Relaxed structures: P-62m TaN(10-10) on Fm-3m PbSe(100)

6 cells of TaN(10-10) on 5 of PbSe(100), with [1-213] along [001]; the film is strained by +4.0% and +0.3% in the plane and −1.4% along its normal. The learned potential PET-MAD placed the film on the substrate, for up to three pairs of terminations. DFT then relaxed up to 6 Å on each side of the interface, with the rest of the substrate held and the rest of the film rigid, and the same atoms of each slab alone.

The interface (54 N, 40 Pb, 40 Se and 54 Ta atoms), relaxed in r2SCAN+rVV10:
188
Lattice="4.3452 4.3452 0 -13.0356 8.6904 0 0 0 50.4" pbc="T T F"
Pb -2.178 2.171 7.402
Pb 2.167 2.171 7.402
Se -4.348 4.338 7.382
Se -0.003 4.338 7.382
Pb -6.523 6.516 7.402
Pb -2.178 6.516 7.402
Se -8.693 8.683 7.382
Se -4.348 8.683 7.382
Pb -6.523 10.861 7.402
Se -8.693 13.028 7.382
Se -2.177 2.169 10.287
Se 2.168 2.169 10.287
Pb -4.349 4.345 10.279
Pb -0.003 4.345 10.279
Pb 4.342 4.345 10.279
Se -6.522 6.514 10.287
Se -2.177 6.514 10.287
Pb -8.694 8.69 10.279
Pb -4.349 8.69 10.279
Se -6.522 10.859 10.287
Se 0 0 13.489
Pb -2.173 2.173 13.489
Pb 2.173 2.173 13.489
Se -4.345 4.345 13.489
Se 0 4.345 13.489
Pb -6.518 6.518 13.489
Pb -2.173 6.518 13.489
Se -8.69 8.69 13.489
Se -4.345 8.69 13.489
Pb -6.518 10.863 13.489
Pb 0 0 16.561
Se -2.173 2.173 16.561
Se 2.173 2.173 16.561
Pb -4.345 4.345 16.561
Pb 0 4.345 16.561
Se -6.518 6.518 16.561
Se -2.173 6.518 16.561
Pb -8.69 8.69 16.561
Pb -4.345 8.69 16.561
Se -6.518 10.863 16.561
Se 0 0 19.634
Pb -2.173 2.173 19.634
Pb 2.173 2.173 19.634
Se -4.345 4.345 19.634
Se 0 4.345 19.634
Pb -6.518 6.518 19.634
Pb -2.173 6.518 19.634
Se -8.69 8.69 19.634
Se -4.345 8.69 19.634
Pb -6.518 10.863 19.634
Pb 0 0 22.706
Se -2.173 2.173 22.706
Se 2.173 2.173 22.706
Pb -4.345 4.345 22.706
Pb 0 4.345 22.706
Se -6.518 6.518 22.706
Se -2.173 6.518 22.706
Pb -8.69 8.69 22.706
Pb -4.345 8.69 22.706
Se -6.518 10.863 22.706
Pb -6.484 6.789 25.626
Se -4.463 8.795 25.62
Se -0.005 0.048 25.673
Pb -2.184 2.129 25.713
Se -4.35 4.283 25.667
Se 0.038 4.303 25.706
Pb -2.193 6.17 25.688
Pb -10.76 10.882 25.657
Pb -6.527 10.989 25.707
Se -8.68 8.757 25.799
Pb -2.437 8.668 27.752
Pb 0.386 3.66 28.887
Se -1.696 5.462 28.894
Se -8.342 6.535 29.238
Se -9.664 11.677 29.23
Se -2.074 1.901 29.301
Pb -7.002 9.381 29.283
Se -4.192 7.449 29.632
Pb -10.864 8.791 29.617
Pb -4.357 4.222 29.702
Ta 3.208 4.794 31.282
Ta -2.529 6.33 31.33
Ta -3.372 9.268 31.333
N 0.712 1.034 31.394
Ta -1.854 3.481 31.364
N 0.068 3.952 31.385
Ta -9.041 10.622 31.445
N -7.145 11.165 31.431
N -5.848 5.373 31.476
N -0.678 6.895 31.476
Ta -8.406 7.823 31.453
N -6.508 8.349 31.492
Ta 0.908 2.659 32.798
Ta 0.191 5.558 32.797
Ta -5.636 7.002 32.814
Ta -11.388 8.448 32.82
Ta -4.899 4.113 32.864
Ta -6.321 9.908 32.861
N 2.132 4.568 33.012
N -3.675 6.03 33.034
N -2.931 3.136 33.051
N -9.48 7.458 33.139
N -4.396 8.916 33.062
N -10.207 10.368 33.099
N 0.289 0.936 34.06
N -0.422 3.835 34.057
N -6.231 5.283 34.098
N -1.145 6.719 34.085
N -6.948 8.162 34.099
N -7.684 11.074 34.081
Ta -1.598 1.956 34.285
Ta -2.32 4.853 34.294
Ta -8.117 6.295 34.33
Ta -3.052 7.737 34.302
Ta -8.853 9.191 34.336
Ta -9.571 12.093 34.302
N -2.519 3.246 35.785
Ta 0.574 4.123 35.794
N 2.539 4.697 35.783
Ta -5.212 5.57 35.811
N -3.246 6.138 35.79
Ta -0.141 7.016 35.806
N -9.047 7.587 35.812
Ta -5.937 8.465 35.811
N -3.972 9.031 35.798
Ta -11.742 9.916 35.795
N -9.777 10.492 35.803
Ta -6.67 11.364 35.806
Ta -1.617 1.949 37.274
Ta -2.342 4.846 37.274
Ta -8.135 6.294 37.274
Ta -3.066 7.742 37.274
Ta -8.86 9.191 37.274
Ta -9.584 12.087 37.274
N 0.283 0.929 37.531
N -0.442 3.825 37.531
N -6.235 5.274 37.531
N -1.166 6.722 37.531
N -6.959 8.171 37.531
N -7.684 11.067 37.531
N -2.978 3.099 38.495
N 2.092 4.547 38.495
N -3.702 5.996 38.495
N -9.495 7.444 38.495
N -4.426 8.893 38.495
N -10.22 10.341 38.495
Ta 0.92 2.663 38.76
Ta -4.873 4.111 38.76
Ta 0.196 5.56 38.76
Ta -5.597 7.008 38.76
Ta -11.391 8.456 38.76
Ta -6.322 9.905 38.76
Ta -1.96 3.392 40.216
Ta 3.11 4.841 40.216
Ta -2.684 6.289 40.216
Ta -8.478 7.738 40.216
Ta -3.408 9.186 40.216
Ta -9.202 10.634 40.216
N 0.741 1.063 40.255
N 0.017 3.96 40.255
N -5.777 5.408 40.255
N -0.708 6.856 40.255
N -6.501 8.305 40.255
N -7.225 11.202 40.255
Ta 0.973 2.678 41.724
Ta -4.821 4.126 41.724
Ta 0.248 5.575 41.724
Ta -5.545 7.023 41.724
Ta -11.339 8.471 41.724
Ta -6.269 9.92 41.724
N -2.931 3.126 42.077
N 2.139 4.574 42.077
N -3.655 6.022 42.077
N -9.448 7.471 42.077
N -4.379 8.919 42.077
N -10.173 10.368 42.077
Ta -1.377 2.016 42.931
Ta -2.101 4.913 42.931
Ta -7.895 6.362 42.931
Ta -2.825 7.81 42.931
Ta -8.619 9.258 42.931
Ta -9.343 12.155 42.931
N 0.368 0.934 42.999
N -0.356 3.831 42.999
N -6.15 5.279 42.999
N -1.08 6.728 42.999
N -6.874 8.176 42.999
N -7.598 11.073 42.999

The strained slab of P-62m TaN(10-10) alone (54 N and 54 Ta atoms), relaxed in r2SCAN+rVV10:
108
Lattice="4.3452 4.3452 0 -13.0356 8.6904 0 0 0 25.6" pbc="T T F"
Ta -1.866 3.442 7.029
Ta 3.203 4.891 7.029
Ta -2.591 6.339 7.029
Ta -8.384 7.787 7.029
Ta -3.315 9.236 7.029
Ta -9.108 10.684 7.029
N 0.693 1.071 7.096
N -0.031 3.968 7.096
N -5.825 5.416 7.096
N -0.755 6.865 7.096
N -6.549 8.313 7.096
N -7.273 11.21 7.096
Ta 0.881 2.673 8.443
Ta -4.913 4.121 8.443
Ta 0.156 5.569 8.443
Ta -5.637 7.018 8.443
Ta -11.431 8.466 8.443
Ta -6.362 9.915 8.443
N -2.947 3.144 8.69
N 2.122 4.593 8.689
N -3.671 6.041 8.689
N -9.465 7.49 8.69
N -4.396 8.938 8.69
N -10.189 10.386 8.69
N 0.284 0.947 9.73
N -0.44 3.844 9.73
N -6.234 5.292 9.73
N -1.164 6.741 9.73
N -6.958 8.189 9.73
N -7.682 11.086 9.73
Ta -1.611 1.965 9.947
Ta -2.336 4.862 9.947
Ta -8.129 6.31 9.947
Ta -3.06 7.759 9.947
Ta -8.853 9.207 9.947
Ta -9.578 12.104 9.947
N -2.536 3.258 11.432
Ta 0.566 4.137 11.443
N 2.534 4.707 11.432
Ta -5.227 5.585 11.443
N -3.26 6.155 11.432
Ta -0.158 7.034 11.443
N -9.054 7.604 11.432
Ta -5.952 8.482 11.443
N -3.984 9.052 11.432
Ta -11.745 9.93 11.443
N -9.778 10.5 11.432
Ta -6.676 11.379 11.443
Ta -1.626 1.964 12.913
Ta -2.35 4.861 12.913
Ta -8.144 6.309 12.913
Ta -3.074 7.757 12.913
Ta -8.868 9.206 12.913
Ta -9.592 12.102 12.913
N 0.274 0.944 13.17
N -0.45 3.841 13.17
N -6.244 5.289 13.17
N -1.174 6.737 13.17
N -6.968 8.186 13.17
N -7.692 11.082 13.17
N -2.986 3.114 14.133
N 2.083 4.562 14.133
N -3.71 6.011 14.133
N -9.504 7.459 14.133
N -4.434 8.908 14.133
N -10.228 10.356 14.133
Ta 0.912 2.678 14.398
Ta -4.882 4.126 14.398
Ta 0.188 5.575 14.398
Ta -5.606 7.023 14.398
Ta -11.399 8.472 14.398
Ta -6.33 9.92 14.398
N 0.732 1.078 15.893
Ta -1.968 3.408 15.854
N 0.008 3.975 15.893
Ta 3.101 4.856 15.854
N -5.785 5.423 15.893
Ta -2.693 6.304 15.854
N -0.716 6.872 15.893
Ta -8.486 7.753 15.854
N -6.51 8.32 15.893
Ta -3.417 9.201 15.854
Ta -9.21 10.649 15.854
N -7.234 11.217 15.893
Ta 0.964 2.693 17.363
Ta -4.83 4.141 17.363
Ta 0.24 5.59 17.363
Ta -5.554 7.038 17.363
Ta -11.347 8.486 17.363
Ta -6.278 9.935 17.363
N -2.939 3.141 17.716
N 2.13 4.589 17.716
N -3.663 6.037 17.716
N -9.457 7.486 17.716
N -4.387 8.934 17.716
N -10.181 10.383 17.716
N 0.36 0.949 18.638
Ta -1.385 2.031 18.57
N -0.364 3.846 18.638
Ta -2.11 4.928 18.57
N -6.158 5.295 18.638
Ta -7.903 6.377 18.57
N -1.089 6.743 18.638
Ta -2.834 7.825 18.57
N -6.882 8.191 18.638
Ta -8.627 9.273 18.57
N -7.606 11.088 18.638
Ta -9.352 12.17 18.57

The interface (54 N, 40 Pb, 40 Se and 54 Ta atoms), relaxed in r2SCAN+rVV10:
188
Lattice="4.3452 4.3452 0 -13.0356 8.6904 0 0 0 50.4" pbc="T T F"
Pb -2.178 2.171 7.441
Pb 2.167 2.171 7.441
Se -4.348 4.338 7.421
Se -0.003 4.338 7.421
Pb -6.523 6.516 7.441
Pb -2.178 6.516 7.441
Se -8.693 8.683 7.421
Se -4.348 8.683 7.421
Pb -6.523 10.861 7.441
Se -8.693 13.028 7.421
Se -2.177 2.169 10.326
Se 2.168 2.169 10.326
Pb -4.349 4.345 10.319
Pb -0.003 4.345 10.319
Pb 4.342 4.345 10.319
Se -6.522 6.514 10.326
Se -2.177 6.514 10.326
Pb -8.694 8.69 10.319
Pb -4.349 8.69 10.319
Se -6.522 10.859 10.326
Se 0 0 13.527
Pb -2.173 2.173 13.527
Pb 2.173 2.173 13.527
Se -4.345 4.345 13.527
Se 0 4.345 13.527
Pb -6.518 6.518 13.527
Pb -2.173 6.518 13.527
Se -8.69 8.69 13.527
Se -4.345 8.69 13.527
Pb -6.518 10.863 13.527
Pb 0 0 16.6
Se -2.173 2.173 16.6
Se 2.173 2.173 16.6
Pb -4.345 4.345 16.6
Pb 0 4.345 16.6
Se -6.518 6.518 16.6
Se -2.173 6.518 16.6
Pb -8.69 8.69 16.6
Pb -4.345 8.69 16.6
Se -6.518 10.863 16.6
Se 0 0 19.672
Pb -2.173 2.173 19.672
Pb 2.173 2.173 19.672
Se -4.345 4.345 19.672
Se 0 4.345 19.672
Pb -6.518 6.518 19.672
Pb -2.173 6.518 19.672
Se -8.69 8.69 19.672
Se -4.345 8.69 19.672
Pb -6.518 10.863 19.672
Pb 0 0 22.745
Se -2.173 2.173 22.745
Se 2.173 2.173 22.745
Pb -4.345 4.345 22.745
Pb 0 4.345 22.745
Se -6.518 6.518 22.745
Se -2.173 6.518 22.745
Pb -8.69 8.69 22.745
Pb -4.345 8.69 22.745
Se -6.518 10.863 22.745
Pb -2.1 2.175 25.7
Pb 2.147 2.206 25.727
Pb -2.266 6.519 25.708
Se -4.396 8.634 25.737
Se -12.952 8.719 25.665
Se -8.663 8.701 25.744
Pb -6.412 10.988 25.657
Se -4.316 4.291 25.756
Se 0.066 4.375 25.793
Pb -6.595 6.41 25.777
Pb -7.627 9.677 28.499
Se -6.678 5.486 28.624
Pb -4.633 3.638 28.941
Se -1.688 2.48 29.006
Se 3.443 3.669 29.01
Se -2.613 5.709 29.015
Pb 0.631 4.553 29.091
Se -9.241 7.032 29.293
Pb -5.067 7.895 29.399
Pb -10.99 9.657 29.366
Ta -1.084 1.125 31.122
Ta -1.854 4.091 31.115
Ta -7.669 5.506 31.126
Ta -2.613 6.988 31.24
Ta -8.36 8.412 31.235
Ta -9.075 11.212 31.232
N 0.017 3.037 31.339
N -5.844 4.411 31.391
N -0.73 5.9 31.359
N -6.527 7.401 31.365
N -12.273 8.801 31.377
N -7.267 10.231 31.436
N -2.525 2.296 32.223
N -3.293 5.194 32.249
N 2.54 3.744 32.258
N -9.065 6.646 32.317
N -4.012 8.123 32.319
N -9.795 9.499 32.354
Ta -4.422 3.3 32.541
Ta 0.648 4.756 32.531
Ta 1.366 1.868 32.554
Ta -5.187 6.191 32.553
Ta -10.967 7.641 32.615
Ta -5.869 9.124 32.605
Ta -1.529 2.588 33.995
N 0.445 3.154 34.039
Ta 3.538 4.029 34.025
N -5.343 4.603 34.045
Ta -2.255 5.488 34.002
N -0.271 6.047 34.036
Ta -8.042 6.935 34.048
Ta -2.98 8.398 34.045
N -6.07 7.485 34.057
N -11.876 8.941 34.063
Ta -8.768 9.817 34.072
N -6.793 10.405 34.08
Ta 1.362 1.86 35.522
Ta -4.423 3.304 35.511
Ta 0.642 4.756 35.511
Ta -5.145 6.197 35.521
Ta -10.944 7.652 35.544
Ta -5.872 9.098 35.535
N -2.521 2.302 35.764
N 2.539 3.749 35.778
N -3.243 5.197 35.769
N -9.045 6.647 35.796
N -3.977 8.091 35.789
N -9.781 9.543 35.803
N 0.007 3.015 36.741
N -5.786 4.464 36.741
N -0.717 5.912 36.741
N -6.51 7.361 36.741
N -12.304 8.809 36.741
N -7.235 10.257 36.741
Ta -1.168 1.14 36.997
Ta -1.893 4.037 36.997
Ta -7.686 5.485 36.997
Ta -2.617 6.933 36.997
Ta -8.41 8.382 36.997
Ta -9.134 11.278 36.997
N -2.075 2.433 38.495
Ta 1.041 3.318 38.463
N 2.994 3.881 38.495
Ta -4.753 4.766 38.463
N -2.799 5.33 38.495
Ta 0.317 6.215 38.463
N -8.593 6.778 38.495
Ta -5.477 7.663 38.463
N -3.523 8.227 38.495
Ta -11.271 9.112 38.463
N -9.317 9.675 38.495
Ta -6.201 10.56 38.463
Ta -1.144 1.143 39.965
Ta -1.868 4.04 39.965
Ta -7.662 5.488 39.965
Ta -2.592 6.937 39.965
Ta -8.386 8.385 39.965
Ta -9.11 11.282 39.965
N 0.035 3.028 40.167
N -5.758 4.477 40.167
N -0.689 5.925 40.167
N -6.482 7.374 40.167
N -12.276 8.822 40.167
N -7.207 10.27 40.167
N -2.469 2.313 41.261
N 2.6 3.762 41.261
N -3.194 5.21 41.261
N -8.987 6.658 41.261
N -3.918 8.107 41.261
N -9.711 9.555 41.261
Ta 1.337 1.847 41.468
Ta -4.457 3.295 41.468
Ta 0.613 4.744 41.468
Ta -5.181 6.192 41.468
Ta -10.974 7.64 41.468
Ta -5.905 9.089 41.468
N 0.358 3.128 42.795
N -5.436 4.577 42.795
N -0.366 6.025 42.795
N -6.16 7.473 42.795
N -11.953 8.922 42.795
N -6.884 10.37 42.795
Ta -1.445 2.595 42.949
Ta 3.624 4.043 42.949
Ta -2.169 5.492 42.949
Ta -7.963 6.94 42.949
Ta -2.894 8.389 42.949
Ta -8.687 9.837 42.949

The strained slab of P-62m TaN(10-10) alone (54 N and 54 Ta atoms), relaxed in r2SCAN+rVV10:
108
Lattice="4.3452 4.3452 0 -13.0356 8.6904 0 0 0 25.6" pbc="T T F"
Ta -1.188 0.966 6.987
Ta -1.912 3.862 6.987
Ta -7.706 5.311 6.987
Ta -2.637 6.759 6.987
Ta -8.43 8.207 6.987
Ta -9.154 11.104 6.987
N -0.165 2.786 7.081
N -5.958 4.235 7.081
N -0.889 5.683 7.081
N -6.683 7.131 7.081
N -12.476 8.58 7.081
N -7.407 10.028 7.081
N -2.7 2.088 7.919
N 2.369 3.536 7.919
N -3.424 4.984 7.919
N -9.218 6.433 7.919
N -4.148 7.881 7.919
N -9.942 9.329 7.919
Ta 1.241 1.656 8.269
Ta -4.553 3.105 8.269
Ta 0.517 4.553 8.269
Ta -5.277 6.002 8.269
Ta -11.07 7.45 8.269
Ta -6.001 8.898 8.269
Ta -1.668 2.377 9.717
N 0.306 2.944 9.746
Ta 3.401 3.826 9.717
N -5.487 4.392 9.746
Ta -2.392 5.274 9.717
N -0.418 5.84 9.746
Ta -8.186 6.723 9.717
N -6.211 7.289 9.746
Ta -3.117 8.171 9.717
N -12.005 8.737 9.746
Ta -8.91 9.619 9.717
N -6.935 10.186 9.746
Ta 1.234 1.652 11.224
Ta -4.56 3.1 11.224
Ta 0.51 4.548 11.224
Ta -5.284 5.997 11.224
Ta -11.078 7.445 11.224
Ta -6.008 8.894 11.224
N -2.662 2.095 11.469
N 2.408 3.543 11.469
N -3.386 4.992 11.469
N -9.179 6.44 11.469
N -4.11 7.889 11.469
N -9.904 9.337 11.469
N -0.127 2.811 12.433
N -5.921 4.259 12.433
N -0.851 5.707 12.433
N -6.645 7.156 12.433
N -12.439 8.604 12.433
N -7.369 10.053 12.433
Ta -1.303 0.935 12.688
Ta -2.027 3.832 12.688
Ta -7.821 5.28 12.688
Ta -2.751 6.729 12.688
Ta -8.545 8.177 12.688
Ta -9.269 11.074 12.688
N -2.21 2.228 14.186
Ta 0.906 3.114 14.155
N 2.86 3.677 14.186
Ta -4.887 4.562 14.155
N -2.934 5.125 14.186
Ta 0.182 6.01 14.155
N -8.727 6.574 14.186
Ta -5.612 7.459 14.155
N -3.658 8.022 14.186
Ta -11.405 8.907 14.155
N -9.452 9.47 14.186
Ta -6.336 10.355 14.155
Ta -1.278 0.938 15.657
Ta -2.003 3.835 15.657
Ta -7.796 5.284 15.657
Ta -2.727 6.732 15.657
Ta -8.521 8.18 15.657
Ta -9.245 11.077 15.657
N -0.099 2.824 15.859
N -5.893 4.272 15.859
N -0.823 5.721 15.859
N -6.617 7.169 15.859
N -12.411 8.617 15.859
N -7.341 10.066 15.859
N -2.604 2.109 16.952
N 2.465 3.557 16.952
N -3.328 5.005 16.952
N -9.122 6.454 16.952
N -4.052 7.902 16.952
N -9.846 9.351 16.952
Ta 1.202 1.642 17.16
Ta -4.591 3.091 17.16
Ta 0.478 4.539 17.16
Ta -5.315 5.987 17.16
Ta -11.109 7.436 17.16
Ta -6.04 8.884 17.16
N 0.223 2.924 18.486
N -5.57 4.372 18.486
N -0.501 5.82 18.486
N -6.294 7.269 18.486
N -12.088 8.717 18.486
N -7.019 10.165 18.486
Ta -1.58 2.39 18.641
Ta 3.49 3.839 18.641
Ta -2.304 5.287 18.641
Ta -8.098 6.736 18.641
Ta -3.028 8.184 18.641
Ta -8.822 9.632 18.641

The interface (54 N, 40 Pb, 40 Se and 54 Ta atoms), relaxed in r2SCAN+rVV10:
188
Lattice="4.3452 4.3452 0 -13.0356 8.6904 0 0 0 50.4" pbc="T T F"
Pb -2.178 2.171 7.195
Pb 2.167 2.171 7.195
Se -4.348 4.338 7.174
Se -0.003 4.338 7.174
Pb -6.523 6.516 7.195
Pb -2.178 6.516 7.195
Se -8.693 8.683 7.174
Se -4.348 8.683 7.174
Pb -6.523 10.861 7.195
Se -8.693 13.028 7.174
Se -2.177 2.169 10.079
Se 2.168 2.169 10.079
Pb -4.349 4.345 10.072
Pb -0.003 4.345 10.072
Pb 4.342 4.345 10.072
Se -6.522 6.514 10.079
Se -2.177 6.514 10.079
Pb -8.694 8.69 10.072
Pb -4.349 8.69 10.072
Se -6.522 10.859 10.079
Se 0 0 13.281
Pb -2.173 2.173 13.281
Pb 2.173 2.173 13.281
Se -4.345 4.345 13.281
Se 0 4.345 13.281
Pb -6.518 6.518 13.281
Pb -2.173 6.518 13.281
Se -8.69 8.69 13.281
Se -4.345 8.69 13.281
Pb -6.518 10.863 13.281
Pb 0 0 16.354
Se -2.173 2.173 16.354
Se 2.173 2.173 16.354
Pb -4.345 4.345 16.354
Pb 0 4.345 16.354
Se -6.518 6.518 16.354
Se -2.173 6.518 16.354
Pb -8.69 8.69 16.354
Pb -4.345 8.69 16.354
Se -6.518 10.863 16.354
Se 0 0 19.426
Pb -2.173 2.173 19.426
Pb 2.173 2.173 19.426
Se -4.345 4.345 19.426
Se 0 4.345 19.426
Pb -6.518 6.518 19.426
Pb -2.173 6.518 19.426
Se -8.69 8.69 19.426
Se -4.345 8.69 19.426
Pb -6.518 10.863 19.426
Pb 0 0 22.499
Se -2.173 2.173 22.499
Se 2.173 2.173 22.499
Pb -4.345 4.345 22.499
Pb 0 4.345 22.499
Se -6.518 6.518 22.499
Se -2.173 6.518 22.499
Pb -8.69 8.69 22.499
Pb -4.345 8.69 22.499
Se -6.518 10.863 22.499
Pb -2.09 2.314 25.436
Se -8.74 8.639 25.407
Pb -10.698 10.986 25.365
Se 0.041 0.051 25.483
Se -4.338 4.341 25.517
Se 0.049 4.338 25.456
Pb -6.659 6.522 25.451
Pb -2.164 6.579 25.481
Se -4.327 8.667 25.5
Pb -6.611 10.814 25.594
Pb 1.112 1.231 28.405
Se -7.196 10.133 28.389
Pb 0.885 5.1 28.684
Pb -5.232 8.191 28.693
Pb -4.274 4.525 28.894
Se -1.53 3.178 28.967
Se 3.448 3.596 29.145
Se -7.47 5.754 29.083
Se -2.314 6.773 29.133
Pb -9.396 8.244 29.386
N 1.164 1.655 30.877
N -4.538 3.179 30.944
N 0.499 4.624 30.917
N -5.986 8.812 30.95
N -5.276 5.997 30.954
N -11.145 7.49 30.985
Ta -0.472 2.767 31.248
Ta -6.333 4.229 31.171
Ta -1.209 5.714 31.217
Ta -7.663 9.965 31.174
Ta -7.049 7.099 31.256
Ta -8.48 12.889 31.273
Ta -10.739 10.693 32.544
N -0.831 1.157 32.631
Ta -3.508 3.465 32.597
N -1.528 4.054 32.603
Ta 1.556 4.906 32.594
N -7.342 5.451 32.626
Ta -4.245 6.34 32.587
N -2.269 6.935 32.598
Ta -10.008 7.802 32.589
Ta -4.955 9.239 32.594
N -8.766 11.228 32.617
N -8.035 8.39 32.655
Ta -0.626 2.741 34.122
Ta -1.356 5.636 34.111
Ta -7.146 7.07 34.132
Ta -2.089 8.521 34.107
Ta -7.873 9.966 34.117
Ta -8.598 12.868 34.13
N 1.301 1.726 34.323
N -11.026 7.525 34.346
N -4.515 3.18 34.353
N 0.562 4.63 34.352
N -5.239 6.065 34.355
N -5.955 8.965 34.357
N -1.262 1.003 35.332
N -1.987 3.902 35.324
N -7.783 5.339 35.332
N -2.714 6.793 35.325
N -8.506 8.241 35.334
N -9.229 11.137 35.328
Ta 1.91 3.461 35.565
Ta -3.888 4.91 35.568
Ta 1.185 6.361 35.569
Ta -4.608 7.805 35.572
Ta -10.403 9.256 35.563
Ta -5.335 10.702 35.57
Ta -0.243 1.285 37.056
N 1.718 1.867 37.058
N -4.075 3.315 37.058
Ta -0.967 4.181 37.056
N 0.994 4.763 37.058
Ta -6.76 5.63 37.056
N -4.8 6.212 37.058
Ta -1.691 7.078 37.056
N -10.593 7.66 37.058
Ta -7.485 8.527 37.056
N -5.524 9.109 37.058
Ta -8.209 11.423 37.056
Ta 1.916 3.465 38.548
Ta -3.878 4.914 38.548
Ta 1.192 6.362 38.548
Ta -4.602 7.81 38.548
Ta -10.396 9.259 38.548
Ta -5.326 10.707 38.548
N -1.255 1.002 38.778
N -1.98 3.899 38.778
N -7.773 5.348 38.778
N -2.704 6.796 38.778
N -8.497 8.244 38.778
N -9.222 11.141 38.778
N 1.294 1.728 39.794
N -4.499 3.176 39.794
N 0.57 4.625 39.794
N -5.223 6.073 39.794
N -11.017 7.521 39.794
N -5.948 8.97 39.794
Ta -0.62 2.736 39.996
Ta -1.344 5.633 39.996
Ta -7.137 7.081 39.996
Ta -2.068 8.529 39.996
Ta -7.862 9.978 39.996
Ta -8.586 12.874 39.996
N -0.805 1.144 41.501
N -1.529 4.041 41.501
N -7.322 5.489 41.501
N -2.253 6.937 41.501
N -8.047 8.386 41.501
N -8.771 11.283 41.501
Ta -3.479 3.467 41.551
Ta 1.59 4.915 41.551
Ta -4.204 6.363 41.551
Ta -9.997 7.812 41.551
Ta -4.928 9.26 41.551
Ta -10.721 10.709 41.551
Ta -0.364 2.822 42.813
Ta -6.157 4.271 42.813
Ta -1.088 5.719 42.813
Ta -6.882 7.168 42.813
Ta -12.675 8.616 42.813
Ta -7.606 10.064 42.813
N 1.247 1.686 43.199
N -4.546 3.135 43.199
N 0.523 4.583 43.199
N -5.271 6.031 43.199
N -11.064 7.48 43.199
N -5.995 8.928 43.199

The strained slab of P-62m TaN(10-10) alone (54 N and 54 Ta atoms), relaxed in r2SCAN+rVV10:
108
Lattice="4.3452 4.3452 0 -13.0356 8.6904 0 0 0 25.6" pbc="T T F"
N 1.013 1.668 6.582
N 0.288 4.565 6.582
N -5.505 6.014 6.581
N -0.436 7.462 6.581
N -6.229 8.91 6.582
N -6.954 11.807 6.581
Ta -0.469 2.841 7.064
Ta -6.262 4.289 7.064
Ta -1.193 5.737 7.064
Ta -6.987 7.186 7.064
Ta -12.78 8.634 7.064
Ta -7.711 10.083 7.064
Ta -3.566 3.496 8.249
Ta 1.504 4.945 8.249
Ta -4.29 6.393 8.249
Ta -10.084 7.842 8.249
Ta -5.014 9.29 8.249
Ta -10.808 10.738 8.249
N -0.892 1.156 8.428
N -1.616 4.053 8.428
N -7.41 5.501 8.428
N -2.34 6.949 8.428
N -8.134 8.398 8.428
N -8.858 11.295 8.428
Ta -0.672 2.76 9.881
Ta -1.396 5.657 9.881
Ta -7.19 7.105 9.881
Ta -2.12 8.554 9.881
Ta -7.914 10.002 9.881
Ta -8.638 12.899 9.881
N 1.276 1.773 10.05
N -4.517 3.222 10.05
N 0.552 4.67 10.05
N -5.242 6.119 10.05
N -11.035 7.567 10.05
N -5.966 9.015 10.05
N -1.303 1.032 11.08
N -2.027 3.928 11.08
N -7.821 5.377 11.08
N -2.751 6.825 11.08
N -8.545 8.274 11.08
N -9.269 11.17 11.08
Ta 1.875 3.498 11.305
Ta -3.919 4.946 11.305
Ta 1.15 6.394 11.305
Ta -4.643 7.843 11.305
Ta -10.437 9.291 11.305
Ta -5.367 10.74 11.305
Ta -0.276 1.319 12.798
N 1.685 1.901 12.801
N -4.109 3.35 12.801
Ta -1 4.216 12.798
N 0.961 4.798 12.801
Ta -6.794 5.665 12.798
N -4.833 6.247 12.801
Ta -1.724 7.113 12.798
N -10.627 7.695 12.801
Ta -7.518 8.561 12.798
N -5.557 9.143 12.801
Ta -8.242 11.458 12.798
Ta 1.882 3.5 14.29
Ta -3.911 4.948 14.29
Ta 1.158 6.397 14.29
Ta -4.635 7.845 14.29
Ta -10.429 9.294 14.29
Ta -5.359 10.742 14.29
N -1.289 1.037 14.52
N -2.013 3.934 14.52
N -7.807 5.382 14.52
N -2.737 6.831 14.52
N -8.531 8.279 14.52
N -9.255 11.176 14.52
N 1.261 1.763 15.537
N -4.533 3.211 15.537
N 0.537 4.659 15.537
N -5.257 6.108 15.537
N -11.05 7.556 15.537
N -5.981 9.005 15.537
Ta -0.653 2.77 15.739
Ta -1.377 5.667 15.739
Ta -7.171 7.116 15.739
Ta -2.101 8.564 15.739
Ta -7.895 10.012 15.739
Ta -8.619 12.909 15.739
N -0.838 1.179 17.243
N -1.562 4.075 17.243
N -7.356 5.524 17.243
N -2.286 6.972 17.243
N -8.08 8.421 17.243
N -8.804 11.317 17.243
Ta -3.513 3.501 17.293
Ta 1.557 4.95 17.293
Ta -4.237 6.398 17.293
Ta -10.03 7.846 17.293
Ta -4.961 9.295 17.293
Ta -10.755 10.743 17.293
Ta -0.397 2.857 18.556
Ta -6.191 4.305 18.556
Ta -1.121 5.754 18.556
Ta -6.915 7.202 18.556
Ta -12.709 8.651 18.556
Ta -7.639 10.099 18.556
N 1.214 1.721 18.941
N -4.58 3.169 18.941
N 0.49 4.618 18.941
N -5.304 6.066 18.941
N -11.098 7.514 18.941
N -6.028 8.963 18.941
